Relaxed surfaces of Pt2Si (I4/mmm)

Miller indices refer to the conventional cell with roughly a = 3.9 Å, c = 6.0 Å. A slab's termination, or an adsorbate's site, needn't be the most stable one. Unless it was free, the lattice is the bulk crystal's, which may come from another functional.

A (001) slab with Si beyond the crystal's formula (Pt18Si10), relaxed in r2SCAN:
28
Lattice="5.5794 0 0 0 5.5794 0 0 0 29.1001" pbc="T T F"
Si 0.051 5.513 7.596
Pt 1.441 1.378 8.721
Pt 4.174 1.397 8.68
Pt 4.187 4.128 8.723
Si 0.01 2.775 10.086
Si 2.796 5.565 10.092
Pt 1.39 4.183 11.539
Pt 1.397 1.398 11.616
Pt 4.184 1.392 11.637
Pt 4.18 4.178 11.611
Si 2.785 2.796 13.069
Si 0.007 5.569 13.065
Pt 1.396 1.396 14.549
Pt 4.183 4.185 14.536
Pt 4.186 1.395 14.564
Pt 1.394 4.184 14.551
Si 2.783 0.011 16.035
Si 0.005 2.783 16.032
Pt 4.189 1.402 17.489
Pt 1.392 4.181 17.484
Pt 4.185 4.187 17.463
Pt 1.399 1.397 17.561
Si 5.573 0.014 19.009
Si 2.78 2.804 19.014
Pt 4.182 1.451 20.377
Pt 1.348 4.202 20.379
Pt 4.195 4.183 20.42
Si 2.739 0.066 21.505
